Relaxed crystal structures

Zr2AsSe (R-3m), relaxed in r2SCAN:
{"group": "R-3m", "cell": {"a": 3.894, "c": 19.133}, "sites": [["As", "3a", 0, 0, 0], ["Se", "3b", 0, 0, 0.5], ["Zr", "6c", 0, 0, 0.262]]}

Pd2TeSe (P-6m2), relaxed in PBEsol:
{"group": "P-6m2", "cell": {"a": 4.006, "c": 5.605}, "sites": [["Pd", "2g", 0, 0, 0.2459], ["Se", "1c", "1/3", "2/3", 0], ["Te", "1f", "2/3", "1/3", 0.5]]}

NbAsSe (Immm), relaxed in r2SCAN:
{"group": "Immm", "cell": {"a": 3.629, "b": 12.317, "c": 5.113}, "sites": [["Nb", "4g", 0, 0.1213, 0], ["Se", "4h", 0, 0.2128, 0.5], ["As", "4j", 0.5, 0, 0.2537]]}

Sn2AsSe (R-3m), relaxed in r2SCAN:
{"group": "R-3m", "cell": {"a": 4.137, "c": 20.42}, "sites": [["As", "3a", 0, 0, 0], ["Se", "3b", 0, 0, 0.5], ["Sn", "6c", 0, 0, 0.2548]]}

Pb3AsSe2 (P-3m1), relaxed in r2SCAN:
{"group": "P-3m1", "cell": {"a": 4.287, "c": 10.681}, "sites": [["As", "1a", 0, 0, 0], ["Pb", "2d", "1/3", "2/3", 0.1542], ["Se", "2d", "1/3", "2/3", 0.667], ["Pb", "1b", 0, 0, 0.5]]}

Sn2AsSe (P4/mmm), relaxed in PBEsol:
{"group": "P4/mmm", "cell": {"a": 4.104, "c": 5.863}, "sites": [["As", "1a", 0, 0, 0], ["Se", "1d", 0.5, 0.5, 0.5], ["Sn", "1c", 0.5, 0.5, 0], ["Sn", "1b", 0, 0, 0.5]]}

Sn5AsSe4 (I4/m), relaxed in r2SCAN:
{"group": "I4/m", "cell": {"a": 9.449, "c": 5.924}, "sites": [["As", "2a", 0, 0, 0], ["Se", "8h", 0.2027, 0.3974, 0], ["Sn", "2b", 0, 0, 0.5], ["Sn", "8h", 0.289, 0.0989, 0]]}

Nb6PdAs (Pm-3), relaxed in PBEsol:
{"group": "Pm-3", "cell": {"a": 5.114}, "sites": [["Pd", "1a", 0, 0, 0], ["As", "1b", 0.5, 0.5, 0.5], ["Nb", "6f", 0.2509, 0, 0.5]]}

Ti2AsSe (P-6m2), relaxed in PBEsol:
{"group": "P-6m2", "cell": {"a": 3.424, "c": 6.58}, "sites": [["Ti", "2g", 0, 0, 0.2472], ["As", "1c", "1/3", "2/3", 0], ["Se", "1f", "2/3", "1/3", 0.5]]}

PdTeSe (P3m1), relaxed in r2SCAN:
{"group": "P3m1", "cell": {"a": 3.924, "c": 5.063}, "sites": [["Pd", "1a", 0, 0, 0], ["Te", "1b", "1/3", "2/3", 0.2773], ["Se", "1c", "2/3", "1/3", 0.7505]]}
